Relaxed structures from a DFT study of the bcc Mo(110) / 2.6 O atoms per nm² / fcc Cu(111) junction

They can include metastable forms and reference structures, such as a clean host or a free molecule. Learned potentials proposed many of the starting structures, and made any amorphous part.

The stack (Cu70Mo55O2), relaxed in r2SCAN under constraints:
127
Lattice="6.7783 0 0 -0.1807 11.4159 0 0 0 33" pbc="T T F"
Mo 2.149 0.519 6.5
Mo 6.446 1.557 6.5
Mo 3.964 2.595 6.5
Mo 1.483 3.632 6.5
Mo 5.78 4.67 6.5
Mo 3.299 5.708 6.5
Mo 0.818 6.746 6.5
Mo 5.115 7.784 6.5
Mo 2.633 8.821 6.5
Mo 0.152 9.859 6.5
Mo 4.449 10.897 6.5
Mo 0 0 8.729
Mo 4.297 1.038 8.729
Mo 1.816 2.076 8.729
Mo 6.113 3.113 8.729
Mo 3.632 4.151 8.729
Mo 1.15 5.189 8.729
Mo 5.447 6.227 8.729
Mo 2.966 7.265 8.729
Mo 0.485 8.302 8.729
Mo 4.782 9.34 8.729
Mo 2.301 10.378 8.729
Mo 1.487 3.635 10.949
Mo 2.145 0.513 10.96
Mo 6.446 1.553 10.962
Mo 3.974 2.598 10.95
Mo 5.785 4.677 10.951
Mo 3.306 5.708 10.96
Mo 0.822 6.743 10.962
Mo 5.118 7.784 10.96
Mo 2.63 8.815 10.959
Mo 0.155 9.85 10.959
Mo 4.444 10.888 10.957
Mo 4.265 1.03 13.179
Mo 1.834 2.089 13.161
Mo 6.136 3.127 13.17
Mo 3.62 4.178 13.175
Mo 1.137 5.193 13.204
Mo 5.446 6.226 13.201
Mo 2.963 7.267 13.197
Mo 0.481 8.295 13.205
Mo 4.769 9.325 13.195
Mo 2.281 10.375 13.21
Mo 6.574 11.407 13.185
Mo 6.437 1.54 15.27
Mo 3.992 2.702 15.297
Mo 1.985 0.425 15.432
Mo 1.419 3.614 15.443
Mo 5.758 4.678 15.429
Mo 3.29 5.715 15.405
Mo 0.823 6.713 15.405
Mo 5.094 7.757 15.405
Mo 2.635 8.799 15.418
Mo 0.115 9.811 15.424
Mo 4.397 10.788 15.423
O 4.847 1.19 16.445
O 2.501 2.133 16.501
Cu 3.663 7.434 17.649
Cu 1.223 8.265 17.646
Cu 1.837 5.792 17.704
Cu 6.14 6.604 17.662
Cu 5.602 9.075 17.695
Cu 0.037 4.169 17.792
Cu 4.335 4.995 17.755
Cu 3.217 9.896 17.762
Cu 0.845 10.717 17.799
Cu 0.545 1.74 17.915
Cu 5.458 0.039 17.985
Cu 4.971 2.626 17.96
Cu 2.491 3.452 18.006
Cu 2.959 0.847 18.068
Cu 0.433 5.601 19.841
Cu 4.773 6.421 19.821
Cu 2.327 7.227 19.8
Cu -0.094 8.01 19.803
Cu 4.251 8.818 19.83
Cu 0.971 3.148 19.943
Cu 5.316 3.99 19.917
Cu 2.879 4.817 19.916
Cu 1.828 9.637 19.857
Cu 6.196 10.417 19.929
Cu 1.479 0.669 19.974
Cu 5.852 1.493 19.974
Cu 3.434 2.323 19.985
Cu 3.766 11.242 19.975
Cu 5.794 5.36 21.945
Cu 3.363 6.176 21.94
Cu 0.934 6.975 21.93
Cu 5.282 7.789 21.933
Cu 2.846 8.598 21.935
Cu 0.057 0.433 21.996
Cu 4.404 1.256 22.006
Cu 1.964 2.081 21.994
Cu 6.309 2.904 21.984
Cu 3.879 3.727 21.987
Cu 1.444 4.542 21.967
Cu 0.415 9.396 21.952
Cu 4.752 10.208 21.978
Cu 2.311 11.031 21.985
Cu 5.413 0.211 24.025
Cu 2.98 1.026 24.025
Cu 0.546 1.842 24.025
Cu 4.89 2.657 24.025
Cu 2.457 3.472 24.025
Cu 0.023 4.288 24.025
Cu 4.367 5.103 24.025
Cu 1.934 5.919 24.025
Cu 6.278 6.734 24.025
Cu 3.845 7.549 24.025
Cu 1.411 8.365 24.025
Cu 5.755 9.18 24.025
Cu 3.322 9.996 24.025
Cu 0.888 10.811 24.025
Cu 1.549 0.791 26.09
Cu 5.893 1.607 26.09
Cu 3.459 2.422 26.09
Cu 1.026 3.238 26.09
Cu 5.37 4.053 26.09
Cu 2.937 4.868 26.09
Cu 0.503 5.684 26.09
Cu 4.847 6.499 26.09
Cu 2.414 7.315 26.09
Cu -0.02 8.13 26.09
Cu 4.325 8.946 26.09
Cu 1.891 9.761 26.09
Cu 6.235 10.576 26.09
Cu 3.802 11.392 26.09

The stack (Cu70Mo55O2), relaxed in r2SCAN under constraints:
127
Lattice="6.7783 0 0 -0.1807 11.4159 0 0 0 33" pbc="T T F"
Mo 2.149 0.519 6.5
Mo 6.446 1.557 6.5
Mo 3.964 2.595 6.5
Mo 1.483 3.632 6.5
Mo 5.78 4.67 6.5
Mo 3.299 5.708 6.5
Mo 0.818 6.746 6.5
Mo 5.115 7.784 6.5
Mo 2.633 8.821 6.5
Mo 0.152 9.859 6.5
Mo 4.449 10.897 6.5
Mo 0 0 8.729
Mo 4.297 1.038 8.729
Mo 1.816 2.076 8.729
Mo 6.113 3.113 8.729
Mo 3.632 4.151 8.729
Mo 1.15 5.189 8.729
Mo 5.447 6.227 8.729
Mo 2.966 7.265 8.729
Mo 0.485 8.302 8.729
Mo 4.782 9.34 8.729
Mo 2.301 10.378 8.729
Mo 2.149 0.523 10.965
Mo 6.45 1.563 10.963
Mo 3.972 2.604 10.96
Mo 1.483 3.642 10.96
Mo 5.786 4.676 10.96
Mo 3.298 5.708 10.959
Mo 0.815 6.749 10.961
Mo 5.11 7.785 10.96
Mo 2.63 8.816 10.951
Mo 0.149 9.857 10.951
Mo 4.44 10.895 10.953
Mo 4.332 1.046 13.184
Mo 1.843 2.084 13.19
Mo 6.138 3.116 13.214
Mo 3.651 4.167 13.197
Mo 1.16 5.197 13.204
Mo 5.455 6.226 13.193
Mo 2.969 7.267 13.197
Mo 0.498 8.301 13.202
Mo 4.793 9.318 13.179
Mo 2.277 10.366 13.173
Mo 6.578 11.404 13.165
Mo 2.155 0.533 15.274
Mo 4.414 10.792 15.311
Mo 6.615 1.656 15.444
Mo 4.03 2.708 15.43
Mo 1.533 3.688 15.429
Mo 5.792 4.698 15.422
Mo 3.33 5.738 15.4
Mo 0.82 6.778 15.395
Mo 5.126 7.779 15.396
Mo 2.648 8.813 15.427
Mo 0.211 9.881 15.457
O 3.737 0.89 16.452
O 5.905 11.369 16.51
Cu 0.451 5.285 17.644
Cu 4.799 6.122 17.634
Cu 2.324 6.954 17.64
Cu 2.838 4.472 17.701
Cu 6.626 7.773 17.675
Cu 4.118 8.579 17.735
Cu 0.786 2.832 17.809
Cu 5.205 3.649 17.778
Cu 1.638 9.393 17.807
Cu 1.274 0.402 17.944
Cu 3.144 2.094 17.987
Cu 3.476 10.939 18.015
Cu 5.644 1.279 18.075
Cu 5.976 10.1 18.054
Cu 1.338 4.262 19.837
Cu 5.694 5.091 19.81
Cu 3.262 5.896 19.785
Cu 0.825 6.69 19.784
Cu 5.149 7.521 19.805
Cu 3.752 3.46 19.906
Cu 2.693 8.32 19.853
Cu 0.261 9.101 19.949
Cu 6.65 0.16 20.017
Cu 4.204 0.988 20.003
Cu 1.774 1.807 19.972
Cu 6.162 2.657 19.962
Cu 4.548 9.941 19.988
Cu 2.099 10.761 19.988
Cu 4.238 4.847 21.93
Cu 1.808 5.652 21.918
Cu 6.149 6.47 21.915
Cu 3.712 7.274 21.923
Cu 2.805 0.754 22.014
Cu 0.38 1.578 22.01
Cu 4.732 2.4 21.999
Cu 2.31 3.217 21.969
Cu 6.667 4.04 21.953
Cu 1.272 8.072 21.957
Cu 5.597 8.89 21.982
Cu 3.151 9.706 21.998
Cu 0.718 10.522 22.017
Cu 5.056 11.349 22.023
Cu 1.404 0.52 24.031
Cu 5.749 1.336 24.031
Cu 3.315 2.151 24.031
Cu 0.881 2.966 24.031
Cu 5.226 3.782 24.031
Cu 2.792 4.597 24.031
Cu 0.359 5.413 24.031
Cu 4.703 6.228 24.031
Cu 2.269 7.044 24.031
Cu 6.614 7.859 24.031
Cu 4.18 8.674 24.031
Cu 1.746 9.49 24.031
Cu 6.091 10.305 24.031
Cu 3.657 11.121 24.031
Cu 6.752 0.285 26.096
Cu 4.318 1.101 26.096
Cu 1.884 1.916 26.096
Cu 6.229 2.732 26.096
Cu 3.795 3.547 26.096
Cu 1.361 4.363 26.096
Cu 5.706 5.178 26.096
Cu 3.272 5.993 26.096
Cu 0.838 6.809 26.096
Cu 5.183 7.624 26.096
Cu 2.749 8.44 26.096
Cu 0.316 9.255 26.096
Cu 4.66 10.07 26.096
Cu 2.226 10.886 26.096

The stack (Cu70Mo55O2), relaxed in r2SCAN under constraints:
127
Lattice="6.7783 0 0 -0.1807 11.4159 0 0 0 33" pbc="T T F"
Mo 2.149 0.519 6.5
Mo 6.446 1.557 6.5
Mo 3.964 2.595 6.5
Mo 1.483 3.632 6.5
Mo 5.78 4.67 6.5
Mo 3.299 5.708 6.5
Mo 0.818 6.746 6.5
Mo 5.115 7.784 6.5
Mo 2.633 8.821 6.5
Mo 0.152 9.859 6.5
Mo 4.449 10.897 6.5
Mo 0 0 8.729
Mo 4.297 1.038 8.729
Mo 1.816 2.076 8.729
Mo 6.113 3.113 8.729
Mo 3.632 4.151 8.729
Mo 1.15 5.189 8.729
Mo 5.447 6.227 8.729
Mo 2.966 7.265 8.729
Mo 0.485 8.302 8.729
Mo 4.782 9.34 8.729
Mo 2.301 10.378 8.729
Mo 2.152 0.524 10.965
Mo 6.446 1.555 10.962
Mo 3.972 2.595 10.96
Mo 1.474 3.628 10.953
Mo 5.786 4.668 10.953
Mo 3.295 5.708 10.952
Mo 0.821 6.753 10.954
Mo 5.115 7.789 10.958
Mo 2.636 8.833 10.953
Mo 0.152 9.865 10.961
Mo 4.451 10.904 10.959
Mo 6.773 0 13.212
Mo 4.299 1.03 13.205
Mo 1.811 2.065 13.195
Mo 6.118 3.112 13.209
Mo 3.626 4.115 13.153
Mo 1.132 5.182 13.188
Mo 5.452 6.239 13.155
Mo 2.943 7.261 13.172
Mo 0.492 8.31 13.18
Mo 4.771 9.35 13.211
Mo 2.289 10.378 13.205
Mo 3.356 5.654 15.269
Mo 5.133 7.841 15.33
Mo 2.144 0.528 15.401
Mo 6.466 1.56 15.43
Mo 3.941 2.578 15.4
Mo 1.471 3.625 15.446
Mo 5.672 4.609 15.4
Mo 0.64 6.764 15.392
Mo 2.545 8.906 15.434
Mo 0.143 9.876 15.438
Mo 4.425 10.91 15.429
O 1.8 5.443 16.499
O 3.523 7.331 16.452
Cu 0.702 0.346 17.668
Cu 5.028 1.165 17.651
Cu 2.608 1.978 17.66
Cu 0.208 2.83 17.734
Cu 2.994 10.941 17.705
Cu 4.638 3.615 17.763
Cu 6.159 7.72 17.813
Cu 1.185 9.331 17.818
Cu 5.497 10.132 17.751
Cu 6.542 5.26 17.884
Cu 4.273 6.044 17.946
Cu 2.296 4.351 18.04
Cu 1.697 6.934 18.042
Cu 3.666 8.595 17.988
Cu 6.142 0.14 19.822
Cu 3.702 0.937 19.814
Cu 1.272 1.757 19.812
Cu 5.629 2.538 19.854
Cu 3.227 3.332 19.938
Cu 0.756 4.185 19.933
Cu 5.118 4.978 19.945
Cu 6.494 9.117 19.892
Cu 4.063 9.955 19.91
Cu 1.608 10.756 19.852
Cu 2.712 5.83 19.981
Cu 0.237 6.646 19.965
Cu 4.617 7.474 19.956
Cu 2.157 8.314 19.971
Cu 2.296 0.711 21.932
Cu 6.65 1.512 21.943
Cu 0.199 10.499 21.946
Cu 4.552 11.316 21.947
Cu 4.215 2.316 21.963
Cu 1.77 3.134 21.968
Cu 6.112 3.946 21.975
Cu 3.679 4.763 21.998
Cu 1.244 5.589 21.996
Cu 5.584 6.402 21.994
Cu 3.155 7.233 22.003
Cu 0.712 8.05 21.987
Cu 5.066 8.871 21.978
Cu 2.63 9.694 21.975
Cu 0.864 0.463 24.03
Cu 5.209 1.279 24.03
Cu 2.775 2.094 24.03
Cu 0.341 2.91 24.03
Cu 4.686 3.725 24.03
Cu 2.252 4.54 24.03
Cu 6.597 5.356 24.03
Cu 4.163 6.171 24.03
Cu 1.729 6.987 24.03
Cu 6.074 7.802 24.03
Cu 3.64 8.617 24.03
Cu 1.207 9.433 24.03
Cu 5.551 10.248 24.03
Cu 3.117 11.064 24.03
Cu 6.212 0.229 26.095
Cu 3.778 1.044 26.095
Cu 1.344 1.859 26.095
Cu 5.689 2.675 26.095
Cu 3.255 3.49 26.095
Cu 0.821 4.306 26.095
Cu 5.166 5.121 26.095
Cu 2.732 5.936 26.095
Cu 0.299 6.752 26.095
Cu 4.643 7.567 26.095
Cu 2.209 8.383 26.095
Cu 6.554 9.198 26.095
Cu 4.12 10.014 26.095
Cu 1.687 10.829 26.095

The stack (Cu70Mo54O2), relaxed in r2SCAN under constraints:
126
Lattice="6.7783 0 0 -0.1807 11.4159 0 0 0 33" pbc="T T F"
Mo 2.149 0.519 6.5
Mo 6.446 1.557 6.5
Mo 3.964 2.595 6.5
Mo 1.483 3.632 6.5
Mo 5.78 4.67 6.5
Mo 3.299 5.708 6.5
Mo 0.818 6.746 6.5
Mo 5.115 7.784 6.5
Mo 2.633 8.821 6.5
Mo 0.152 9.859 6.5
Mo 4.449 10.897 6.5
Mo 0 0 8.729
Mo 4.297 1.038 8.729
Mo 1.816 2.076 8.729
Mo 6.113 3.113 8.729
Mo 3.632 4.151 8.729
Mo 1.15 5.189 8.729
Mo 5.447 6.227 8.729
Mo 2.966 7.265 8.729
Mo 0.485 8.302 8.729
Mo 4.782 9.34 8.729
Mo 2.301 10.378 8.729
Mo 5.785 4.678 10.95
Mo 3.294 5.71 10.949
Mo 2.15 0.523 10.961
Mo 6.452 1.551 10.955
Mo 3.964 2.582 10.951
Mo 1.492 3.632 10.96
Mo 0.813 6.738 10.95
Mo 5.107 7.787 10.959
Mo 2.624 8.82 10.961
Mo 0.148 9.862 10.961
Mo 4.446 10.892 10.966
Mo 6.112 3.104 13.131
Mo 3.671 4.159 13.143
Mo 4.309 1.024 13.198
Mo 1.83 2.107 13.224
Mo 1.17 5.163 13.22
Mo 5.441 6.234 13.175
Mo 2.946 7.267 13.181
Mo 0.454 8.29 13.197
Mo 4.763 9.335 13.204
Mo 2.292 10.386 13.209
Mo -0.179 11.408 13.198
Mo 6.52 1.651 15.309
O 1.83 2.311 15.282
Mo 3.984 2.662 15.309
Mo 5.847 4.598 15.313
O 1.236 4.974 15.279
Mo 3.309 5.609 15.326
Mo 2.19 0.318 15.417
Mo 0.733 6.943 15.376
Mo 5.028 7.733 15.393
Mo 2.576 8.774 15.391
Mo 0.111 9.909 15.414
Mo 4.473 10.926 15.421
Cu 5.182 1.628 17.594
Cu 0.242 3.272 17.646
Cu 4.596 4.087 17.592
Cu 6.345 8.204 17.619
Cu 3.908 9.006 17.628
Cu 3.403 0.01 17.739
Cu 0.865 0.798 17.697
Cu 2.736 2.42 17.722
Cu 2.232 4.882 17.722
Cu 6.603 5.753 17.694
Cu 4.278 6.54 17.658
Cu 1.961 7.347 17.661
Cu 1.447 9.813 17.66
Cu 5.706 10.616 17.728
Cu 1.347 2.226 19.735
Cu 5.688 3.035 19.725
Cu 3.285 3.84 19.744
Cu 0.841 4.659 19.733
Cu 0.403 7.111 19.734
Cu 4.763 7.919 19.721
Cu 2.325 8.743 19.738
Cu 6.235 0.605 19.765
Cu 3.818 1.403 19.77
Cu 5.21 5.464 19.751
Cu 2.815 6.285 19.757
Cu -0.115 9.558 19.75
Cu 4.204 10.367 19.772
Cu 1.74 11.199 19.766
Cu 4.825 0.351 21.828
Cu 2.387 1.173 21.814
Cu 6.733 1.989 21.809
Cu 4.302 2.8 21.813
Cu 1.869 3.614 21.803
Cu 6.223 4.423 21.806
Cu 3.789 5.239 21.815
Cu 1.361 6.055 21.806
Cu 5.715 6.869 21.801
Cu 3.282 7.688 21.801
Cu 0.847 8.502 21.807
Cu 5.188 9.314 21.809
Cu 2.743 10.136 21.813
Cu 0.302 10.955 21.814
Cu 3.404 0.117 23.866
Cu 0.97 0.932 23.866
Cu 5.315 1.747 23.866
Cu 2.881 2.563 23.866
Cu 0.448 3.378 23.866
Cu 4.792 4.194 23.866
Cu 2.358 5.009 23.866
Cu -0.075 5.825 23.866
Cu 4.269 6.64 23.866
Cu 1.836 7.455 23.866
Cu 6.18 8.271 23.866
Cu 3.746 9.086 23.866
Cu 1.313 9.902 23.866
Cu 5.657 10.717 23.866
Cu 6.318 0.697 25.931
Cu 3.884 1.513 25.931
Cu 1.45 2.328 25.931
Cu 5.795 3.144 25.931
Cu 3.361 3.959 25.931
Cu 0.928 4.774 25.931
Cu 5.272 5.59 25.931
Cu 2.838 6.405 25.931
Cu 0.405 7.221 25.931
Cu 4.749 8.036 25.931
Cu 2.316 8.851 25.931
Cu -0.118 9.667 25.931
Cu 4.226 10.482 25.931
Cu 1.793 11.298 25.931

The stack (Cu69Mo55O2), relaxed in r2SCAN under constraints:
126
Lattice="6.7783 0 0 -0.1807 11.4159 0 0 0 33" pbc="T T F"
Mo 2.149 0.519 6.5
Mo 6.446 1.557 6.5
Mo 3.964 2.595 6.5
Mo 1.483 3.632 6.5
Mo 5.78 4.67 6.5
Mo 3.299 5.708 6.5
Mo 0.818 6.746 6.5
Mo 5.115 7.784 6.5
Mo 2.633 8.821 6.5
Mo 0.152 9.859 6.5
Mo 4.449 10.897 6.5
Mo 0 0 8.729
Mo 4.297 1.038 8.729
Mo 1.816 2.076 8.729
Mo 6.113 3.113 8.729
Mo 3.632 4.151 8.729
Mo 1.15 5.189 8.729
Mo 5.447 6.227 8.729
Mo 2.966 7.265 8.729
Mo 0.485 8.302 8.729
Mo 4.782 9.34 8.729
Mo 2.301 10.378 8.729
Mo 2.154 0.519 10.962
Mo 6.45 1.553 10.963
Mo 3.971 2.596 10.962
Mo 1.483 3.628 10.96
Mo 5.788 4.662 10.958
Mo 3.298 5.7 10.955
Mo 0.814 6.74 10.959
Mo 5.113 7.781 10.963
Mo 2.637 8.825 10.954
Mo 0.15 9.861 10.953
Mo 4.45 10.903 10.953
Mo 6.76 0.004 13.201
Mo 4.296 1.035 13.202
Mo 1.819 2.076 13.195
Mo 6.123 3.108 13.207
Mo 3.63 4.135 13.19
Mo 1.144 5.186 13.207
Mo 5.433 6.219 13.186
Mo 2.931 7.257 13.176
Mo 0.493 8.31 13.169
Mo 4.785 9.348 13.181
Mo 2.28 10.398 13.181
Mo 5.075 7.75 15.278
Mo 2.611 8.919 15.334
Mo 2.14 0.526 15.406
Mo 6.46 1.529 15.403
Mo 3.964 2.57 15.394
Mo 1.514 3.644 15.424
Mo 5.773 4.649 15.416
Mo 3.268 5.61 15.412
Mo 0.673 6.687 15.44
Mo 0.078 9.833 15.433
Mo 4.411 10.886 15.426
O 3.469 7.411 16.463
O 1.101 8.358 16.566
Cu 2.558 2.358 17.645
Cu 0.114 3.179 17.637
Cu 0.763 0.73 17.718
Cu 5.05 1.536 17.671
Cu 4.455 3.986 17.657
Cu 2.078 4.876 17.738
Cu 3.092 11.351 17.75
Cu 6.522 5.613 17.777
Cu 6.135 8.078 17.807
Cu 3.767 8.975 17.835
Cu 5.586 10.537 17.765
Cu 4.221 6.38 17.927
Cu 1.295 9.796 17.902
Cu 6.123 0.533 19.816
Cu 3.677 1.367 19.797
Cu 1.235 2.16 19.784
Cu 5.584 2.953 19.774
Cu 3.149 3.783 19.782
Cu 0.741 4.574 19.819
Cu 2.662 6.22 19.836
Cu 0.28 7.018 19.838
Cu 5.116 5.365 19.873
Cu 4.628 7.849 19.874
Cu 2.197 8.653 19.869
Cu 6.525 9.484 19.861
Cu 4.065 10.325 19.851
Cu 1.623 11.148 19.859
Cu 4.708 0.294 21.886
Cu 2.277 1.105 21.885
Cu 6.623 1.915 21.881
Cu 4.191 2.735 21.877
Cu 1.764 3.536 21.885
Cu 6.109 4.34 21.896
Cu 3.671 5.163 21.898
Cu 1.243 5.977 21.896
Cu 5.596 6.794 21.913
Cu 3.162 7.611 21.906
Cu 0.723 8.43 21.902
Cu 5.063 9.256 21.908
Cu 2.625 10.072 21.912
Cu 0.184 10.891 21.902
Cu 3.293 0.045 23.952
Cu 0.86 0.861 23.952
Cu 5.204 1.676 23.952
Cu 2.771 2.491 23.952
Cu 0.337 3.307 23.952
Cu 4.681 4.122 23.952
Cu 2.248 4.938 23.952
Cu 6.592 5.753 23.952
Cu 4.158 6.569 23.952
Cu 1.725 7.384 23.952
Cu 6.069 8.199 23.952
Cu 3.636 9.015 23.952
Cu 1.202 9.83 23.952
Cu 5.546 10.646 23.952
Cu 6.207 0.626 26.017
Cu 3.773 1.441 26.017
Cu 1.34 2.257 26.017
Cu 5.684 3.072 26.017
Cu 3.251 3.888 26.017
Cu 0.817 4.703 26.017
Cu 5.161 5.518 26.017
Cu 2.728 6.334 26.017
Cu 0.294 7.149 26.017
Cu 4.638 7.965 26.017
Cu 2.205 8.78 26.017
Cu 6.549 9.595 26.017
Cu 4.116 10.411 26.017
Cu 1.682 11.226 26.017

The stack (Cu70Mo55O2), relaxed in r2SCAN under constraints:
127
Lattice="6.7783 0 0 -0.1807 11.4159 0 0 0 33" pbc="T T F"
Mo 2.149 0.519 6.5
Mo 6.446 1.557 6.5
Mo 3.964 2.595 6.5
Mo 1.483 3.632 6.5
Mo 5.78 4.67 6.5
Mo 3.299 5.708 6.5
Mo 0.818 6.746 6.5
Mo 5.115 7.784 6.5
Mo 2.633 8.821 6.5
Mo 0.152 9.859 6.5
Mo 4.449 10.897 6.5
Mo 0 0 8.729
Mo 4.297 1.038 8.729
Mo 1.816 2.076 8.729
Mo 6.113 3.113 8.729
Mo 3.632 4.151 8.729
Mo 1.15 5.189 8.729
Mo 5.447 6.227 8.729
Mo 2.966 7.265 8.729
Mo 0.485 8.302 8.729
Mo 4.782 9.34 8.729
Mo 2.301 10.378 8.729
Mo 3.298 5.699 10.941
Mo 0.819 6.744 10.937
Mo 5.124 7.778 10.932
Mo 2.642 8.822 10.935
Mo 2.147 0.533 10.973
Mo 6.437 1.557 10.987
Mo 3.95 2.582 10.982
Mo 1.476 3.626 10.962
Mo 5.778 4.662 10.959
Mo 0.154 9.863 10.952
Mo 4.447 10.905 10.958
Mo 4.286 1.057 13.238
Mo 1.731 2.077 13.236
Mo 6.079 3.16 13.194
Mo 3.635 4.173 13.194
Mo 1.161 5.196 13.19
Mo 5.457 6.249 13.176
Mo 2.983 7.261 13.154
Mo 0.505 8.276 13.162
Mo 4.8 9.325 13.174
Mo 2.301 10.351 13.181
Mo 6.59 11.365 13.193
O 4.142 1.081 15.324
O 1.51 1.963 15.32
Mo 2.199 0.116 15.429
Mo 6.335 1.465 15.372
Mo 5.791 4.774 15.435
Mo 3.305 5.861 15.431
Mo 0.839 6.819 15.432
Mo 5.176 7.721 15.424
Mo 2.658 8.687 15.399
Mo 0.221 9.733 15.433
Mo 4.563 10.562 15.42
Mo 3.978 3.085 15.497
Mo 1.489 3.958 15.456
Cu 4.349 4.979 17.721
Cu 1.865 5.81 17.703
Cu 6.168 6.614 17.683
Cu 3.707 7.469 17.667
Cu 1.265 8.304 17.672
Cu 5.632 9.122 17.685
Cu 3.234 9.982 17.687
Cu 5.482 0.148 17.797
Cu 5.008 2.57 17.828
Cu 2.528 3.386 17.842
Cu 0.063 4.171 17.779
Cu 0.872 10.788 17.767
Cu 3.036 0.986 17.897
Cu 0.609 1.775 17.863
Cu 2.905 4.821 19.844
Cu 0.456 5.618 19.814
Cu 4.784 6.431 19.785
Cu 2.344 7.242 19.777
Cu -0.086 8.043 19.775
Cu 4.265 8.858 19.778
Cu 1.854 9.667 19.804
Cu 6.221 10.466 19.841
Cu 1.549 0.699 19.887
Cu 5.894 1.516 19.882
Cu 3.475 2.356 19.887
Cu 1.025 3.172 19.875
Cu 5.352 4.001 19.853
Cu 3.808 11.283 19.854
Cu 0.09 0.461 21.914
Cu 4.433 1.279 21.915
Cu 1.999 2.103 21.918
Cu 6.338 2.925 21.909
Cu 3.904 3.748 21.911
Cu 1.468 4.564 21.904
Cu 5.812 5.383 21.894
Cu 3.38 6.197 21.889
Cu 0.947 7.004 21.879
Cu 5.293 7.814 21.872
Cu 2.862 8.621 21.879
Cu 0.434 9.429 21.892
Cu 4.78 10.241 21.899
Cu 2.348 11.058 21.906
Cu 5.432 0.234 23.955
Cu 2.998 1.049 23.955
Cu 0.564 1.865 23.955
Cu 4.909 2.68 23.955
Cu 2.475 3.495 23.955
Cu 0.041 4.311 23.955
Cu 4.386 5.126 23.955
Cu 1.952 5.942 23.955
Cu 6.297 6.757 23.955
Cu 3.863 7.573 23.955
Cu 1.429 8.388 23.955
Cu 5.774 9.203 23.955
Cu 3.34 10.019 23.955
Cu 0.906 10.834 23.955
Cu 4.001 -0.001 26.02
Cu 1.567 0.814 26.02
Cu 5.912 1.63 26.02
Cu 3.478 2.445 26.02
Cu 1.044 3.261 26.02
Cu 5.389 4.076 26.02
Cu 2.955 4.892 26.02
Cu 0.521 5.707 26.02
Cu 4.866 6.522 26.02
Cu 2.432 7.338 26.02
Cu -0.002 8.153 26.02
Cu 4.343 8.969 26.02
Cu 1.909 9.784 26.02
Cu 6.254 10.6 26.02

The stack (Cu70Mo55O2), relaxed in r2SCAN under constraints:
127
Lattice="6.7783 0 0 -0.1807 11.4159 0 0 0 33" pbc="T T F"
Mo 2.149 0.519 6.5
Mo 6.446 1.557 6.5
Mo 3.964 2.595 6.5
Mo 1.483 3.632 6.5
Mo 5.78 4.67 6.5
Mo 3.299 5.708 6.5
Mo 0.818 6.746 6.5
Mo 5.115 7.784 6.5
Mo 2.633 8.821 6.5
Mo 0.152 9.859 6.5
Mo 4.449 10.897 6.5
Mo 0 0 8.729
Mo 4.297 1.038 8.729
Mo 1.816 2.076 8.729
Mo 6.113 3.113 8.729
Mo 3.632 4.151 8.729
Mo 1.15 5.189 8.729
Mo 5.447 6.227 8.729
Mo 2.966 7.265 8.729
Mo 0.485 8.302 8.729
Mo 4.782 9.34 8.729
Mo 2.301 10.378 8.729
Mo 6.44 1.558 10.949
Mo 3.952 2.598 10.947
Mo 2.147 0.519 10.957
Mo 1.477 3.635 10.954
Mo 5.772 4.672 10.951
Mo 3.294 5.71 10.959
Mo 0.822 6.746 10.956
Mo 5.114 7.78 10.96
Mo 2.637 8.821 10.962
Mo 0.162 9.861 10.961
Mo 4.443 10.894 10.958
Mo 4.288 1.06 13.165
Mo 1.779 2.075 13.201
Mo 6.086 3.12 13.172
Mo 3.609 4.156 13.2
Mo 1.142 5.183 13.205
Mo 5.45 6.211 13.189
Mo 2.981 7.265 13.218
Mo 0.506 8.269 13.182
Mo 4.795 9.347 13.168
Mo 2.313 10.384 13.201
Mo 6.582 11.402 13.161
Mo 2.159 0.532 15.364
Mo 6.332 1.754 15.407
Mo 3.895 2.655 15.406
Mo 1.427 3.64 15.418
Mo 5.751 4.67 15.434
Mo 3.292 5.686 15.448
Mo 5.172 7.571 15.415
Mo 2.677 8.82 15.39
Mo 0.242 9.654 15.352
Mo 4.378 11.145 15.374
Mo 0.845 6.717 15.45
O 5.173 9.468 16.248
O 0.359 0.054 16.291
Cu 3.312 1.392 17.716
Cu 0.949 2.283 17.749
Cu 5.291 3.057 17.681
Cu 2.863 3.878 17.672
Cu 0.377 4.704 17.7
Cu 4.68 5.51 17.748
Cu 2.178 6.294 17.781
Cu 6.489 7.091 17.826
Cu 3.973 7.86 17.837
Cu 1.571 8.692 17.776
Cu 3.458 10.362 17.842
Cu 5.634 0.627 17.895
Cu 5.968 9.505 18.049
Cu 1.177 11.155 17.975
Cu 2.277 2.46 19.831
Cu 6.62 3.27 19.824
Cu 4.185 4.08 19.821
Cu 1.749 4.878 19.836
Cu 2.772 0.033 19.922
Cu 0.333 0.847 19.904
Cu 4.682 1.675 19.878
Cu 6.083 5.682 19.868
Cu 3.626 6.493 19.889
Cu 1.185 7.321 19.885
Cu 5.506 8.113 19.942
Cu 3.09 8.966 19.881
Cu 0.667 9.774 19.95
Cu 4.988 10.631 19.938
Cu 6.111 1.883 21.944
Cu 3.672 2.698 21.933
Cu 1.244 3.501 21.924
Cu 5.589 4.308 21.931
Cu 3.156 5.122 21.941
Cu 0.725 5.935 21.94
Cu 2.631 7.575 21.942
Cu 4.199 0.259 21.964
Cu 1.765 1.07 21.956
Cu 5.066 6.746 21.958
Cu 0.199 8.387 21.967
Cu 4.538 9.212 21.966
Cu 2.115 10.029 21.961
Cu 6.453 10.849 21.974
Cu 5.629 0.481 24.007
Cu 3.195 1.297 24.007
Cu 0.762 2.112 24.007
Cu 5.106 2.928 24.007
Cu 2.672 3.743 24.007
Cu 0.239 4.558 24.007
Cu 4.583 5.374 24.007
Cu 2.15 6.189 24.007
Cu 6.494 7.005 24.007
Cu 4.06 7.82 24.007
Cu 1.627 8.635 24.007
Cu 5.971 9.451 24.007
Cu 3.538 10.266 24.007
Cu 1.104 11.082 24.007
Cu 0.282 0.716 26.072
Cu 4.626 1.531 26.072
Cu 2.193 2.347 26.072
Cu 6.537 3.162 26.072
Cu 4.103 3.978 26.072
Cu 1.67 4.793 26.072
Cu 6.014 5.608 26.072
Cu 3.58 6.424 26.072
Cu 1.147 7.239 26.072
Cu 5.491 8.055 26.072
Cu 3.058 8.87 26.072
Cu 0.624 9.686 26.072
Cu 4.968 10.501 26.072
Cu 2.535 11.316 26.072
